Relaxed structures: Fm-3m Cu(110) on Im-3m Cr(110)

4 cells of Cu(110) on 3 of Cr(110), with [1-10] along [1-11]; the film is strained by +1.2% and +1.2% in the plane and −0.7% along its normal. The learned potential PET-MAD placed the film on the substrate, for up to three pairs of terminations. DFT then relaxed up to 6 Å on each side of the interface, with the rest of the substrate held and the rest of the film rigid, and the same atoms of each slab alone.

The interface (Cr36Cu40), relaxed in r2SCAN+rVV10:
76
Lattice="2.9508 4.173 0 -5.9016 4.173 0 0 0 38.4" pbc="T T F"
Cr -2.951 2.086 7.447
Cr 0 2.087 7.447
Cr -4.426 4.173 7.447
Cr -1.475 4.173 7.447
Cr 1.475 4.173 7.447
Cr -2.951 6.26 7.447
Cr 0 0 9.533
Cr -1.475 2.087 9.533
Cr 1.475 2.087 9.533
Cr -2.951 4.173 9.533
Cr 0 4.173 9.533
Cr -1.475 6.26 9.533
Cr -2.951 2.086 11.62
Cr 0 2.087 11.62
Cr -4.426 4.173 11.62
Cr -1.475 4.173 11.62
Cr 1.475 4.173 11.62
Cr -2.951 6.26 11.62
Cr 0 0 13.713
Cr -1.473 2.085 13.704
Cr 1.476 2.087 13.713
Cr -2.952 4.175 13.704
Cr 0.002 4.171 13.704
Cr -1.477 6.261 13.704
Cr -2.95 2.086 15.77
Cr -0.007 2.075 15.805
Cr -4.419 4.186 15.804
Cr -1.475 4.173 15.77
Cr 1.469 4.162 15.805
Cr -2.943 6.272 15.804
Cr -1.548 2.055 17.846
Cr -0.072 4.142 17.846
Cr -2.877 4.203 17.84
Cr -1.402 6.29 17.84
Cr 0.002 0.002 17.935
Cr 1.477 2.089 17.935
Cu -0.281 1.989 19.872
Cu 1.194 4.076 19.873
Cu -4.134 4.294 19.868
Cu -2.659 6.381 19.868
Cu -1.487 4.168 20.312
Cu -0.012 6.255 20.311
Cu -5.894 4.177 21.406
Cu -4.418 6.263 21.406
Cu -0.973 2.146 22.226
Cu -3.526 4.011 22.233
Cu 0.504 4.231 22.228
Cu -2.051 6.099 22.233
Cu -1.525 4.097 23.606
Cu -0.05 6.184 23.606
Cu 1.369 1.939 23.68
Cu 2.844 4.025 23.68
Cu -0.83 1.982 24.838
Cu -3.755 4.052 24.837
Cu 0.646 4.068 24.839
Cu -2.279 6.138 24.837
Cu -1.553 4.061 26.121
Cu -4.504 6.148 26.121
Cu -0.078 6.148 26.121
Cu -3.029 8.234 26.121
Cu -0.815 1.976 27.348
Cu -3.766 4.062 27.348
Cu 0.66 4.062 27.348
Cu -2.291 6.149 27.348
Cu 1.4 1.979 28.57
Cu -1.551 4.065 28.57
Cu 2.875 4.065 28.57
Cu -0.076 6.152 28.57
Cu -0.815 1.976 29.865
Cu -3.766 4.062 29.865
Cu 0.66 4.062 29.865
Cu -2.291 6.149 29.865
Cu 1.397 1.975 30.977
Cu -1.554 4.061 30.977
Cu 2.872 4.061 30.977
Cu -0.079 6.148 30.977

The strained slab of Fm-3m Cu(110) alone (Cu40), relaxed in r2SCAN+rVV10:
40
Lattice="2.9508 4.173 0 -5.9016 4.173 0 0 0 24" pbc="T T F"
Cu -0.812 1.98 6.456
Cu -3.763 4.067 6.456
Cu 0.663 4.066 6.456
Cu -2.288 6.153 6.456
Cu 1.401 1.98 7.576
Cu -1.55 4.067 7.576
Cu 2.876 4.067 7.576
Cu -0.075 6.153 7.576
Cu -0.812 1.98 8.865
Cu -3.763 4.066 8.865
Cu 0.663 4.066 8.865
Cu -2.288 6.153 8.865
Cu 1.401 1.98 10.102
Cu -1.55 4.066 10.102
Cu 2.876 4.066 10.102
Cu -0.075 6.153 10.102
Cu -0.813 1.979 11.364
Cu -3.763 4.066 11.364
Cu 0.663 4.066 11.364
Cu -2.288 6.152 11.364
Cu -1.55 4.065 12.618
Cu -4.501 6.152 12.618
Cu -0.075 6.152 12.618
Cu -3.026 8.238 12.618
Cu -0.812 1.98 13.845
Cu -3.763 4.066 13.845
Cu 0.663 4.066 13.845
Cu -2.288 6.153 13.845
Cu 1.403 1.983 15.067
Cu -1.548 4.069 15.067
Cu 2.878 4.069 15.067
Cu -0.073 6.156 15.067
Cu -0.812 1.98 16.362
Cu -3.763 4.066 16.362
Cu 0.663 4.066 16.362
Cu -2.288 6.153 16.362
Cu 1.399 1.979 17.474
Cu -1.551 4.066 17.474
Cu 2.875 4.065 17.474
Cu -0.076 6.152 17.474
